Relaxed crystal structures

SmTmO3 (Pnma), relaxed in r2SCAN+rVV10:
{"group": "Pnma", "cell": {"a": 5.94, "b": 8.274, "c": 5.665}, "sites": [["Sm", "4c", 0.057, 0.25, 0.4808], ["Tm", "4a", 0, 0, 0], ["O", "4c", 0.4358, 0.25, 0.637], ["O", "8d", 0.1921, 0.5722, 0.6887]]}

Tm(SeO3)F (P21/c), relaxed in r2SCAN+rVV10:
{"group": "P2_1/c", "cell": {"a": 6.48, "b": 6.794, "c": 7.024, "beta": 98.71}, "sites": [["Tm", "4e", 0.1362, 0.1412, 0.3245], ["Se", "4e", 0.3561, 0.6177, 0.2913], ["O", "4e", 0.175, 0.0328, 0.6477], ["O", "4e", 0.178, 0.6933, 0.7817], ["O", "4e", 0.482, 0.1862, 0.3635], ["F", "4e", 0.1639, 0.1155, 0.0246]]}

TmTaO4 (P2/c), relaxed in r2SCAN+rVV10:
{"group": "P2/c", "cell": {"a": 5.052, "b": 5.372, "c": 5.232, "beta": 96.2}, "sites": [["Tm", "2e", 0, 0.234, 0.25], ["Ta", "2f", 0.5, 0.6991, 0.25], ["O", "4g", 0.2486, 0.0777, 0.5933], ["O", "4g", 0.2645, 0.4375, 0.9925]]}

Tm2Si2O7 (C2/m), relaxed in r2SCAN+rVV10:
{"group": "C2/m", "cell": {"a": 6.77, "b": 8.81, "c": 4.707, "beta": 101.93}, "sites": [["Tm", "4g", 0, 0.3063, 0], ["Si", "4i", 0.2207, 0, 0.4129], ["O", "2c", 0, 0, 0.5], ["O", "4i", 0.3843, 0, 0.7175], ["O", "8j", 0.2376, 0.1519, 0.2213]]}

Tm(SeO3)Cl (Pnma), relaxed in r2SCAN+rVV10:
{"group": "Pnma", "cell": {"a": 7.073, "b": 6.805, "c": 8.69}, "sites": [["Tm", "4c", 0.1018, 0.25, 0.0383], ["Se", "4c", 0.2032, 0.25, 0.6335], ["Cl", "4c", 0.4421, 0.25, 0.1827], ["O", "4c", 0.251, 0.25, 0.8225], ["O", "8d", 0.1439, 0.5711, 0.067]]}

Tm2O2(CN2) (P-3m1), relaxed in r2SCAN+rVV10:
{"group": "P-3m1", "cell": {"a": 3.618, "c": 8.079}, "sites": [["Tm", "2d", "1/3", "2/3", 0.3239], ["C", "1a", 0, 0, 0], ["O", "2d", "1/3", "2/3", 0.6023], ["N", "2c", 0, 0, 0.1517]]}

TmBO3 (Ama2), relaxed in r2SCAN+rVV10:
{"group": "Ama2", "cell": {"a": 8.325, "b": 6.261, "c": 4.295}, "sites": [["Tm", "4a", 0, 0, 0], ["B", "4b", 0.25, 0.138, 0.4411], ["O", "4b", 0.25, 0.0791, 0.1355], ["O", "8c", 0.1018, 0.1703, 0.5768]]}

LiTmSiO4 (Pnma), relaxed in r2SCAN+rVV10:
{"group": "Pnma", "cell": {"a": 10.668, "b": 6.194, "c": 4.864}, "sites": [["Li", "4a", 0, 0, 0], ["Tm", "4c", 0.2233, 0.25, 0.4733], ["Si", "4c", 0.414, 0.25, 0.9121], ["O", "4c", 0.0533, 0.25, 0.7197], ["O", "4c", 0.4051, 0.25, 0.2416], ["O", "8d", 0.1613, 0.545, 0.2683]]}

Rb2NaTmCl6 (Fm-3m), relaxed in r2SCAN+rVV10:
{"group": "Fm-3m", "cell": {"a": 10.455}, "sites": [["Rb", "8c", 0.25, 0.25, 0.25], ["Na", "4a", 0, 0, 0], ["Tm", "4b", 0.5, 0.5, 0.5], ["Cl", "24e", 0.2545, 0, 0]]}

Rb2HfCl6 (Fm-3m), relaxed in r2SCAN+rVV10:
{"group": "Fm-3m", "cell": {"a": 10.029}, "sites": [["Rb", "8c", 0.25, 0.25, 0.25], ["Hf", "4a", 0, 0, 0], ["Cl", "24e", 0.2439, 0, 0]]}

Na5Tm4Si4O16F (I-4), relaxed in r2SCAN+rVV10:
{"group": "I-4", "cell": {"a": 11.366, "c": 5.339}, "sites": [["Na", "2a", 0, 0, 0], ["Na", "8g", 0.0895, 0.3953, 0.4922], ["Tm", "8g", 0.1151, 0.8187, 0.4756], ["Si", "8g", 0.1042, 0.2469, 0.989], ["O", "8g", 0.0325, 0.2051, 0.7406], ["O", "8g", 0.0483, 0.1849, 0.2353], ["O", "8g", 0.1107, 0.3892, 0.0157], ["O", "8g", 0.2034, 0.7615, 0.0702], ["F", "2b", 0, 0, 0.5]]}
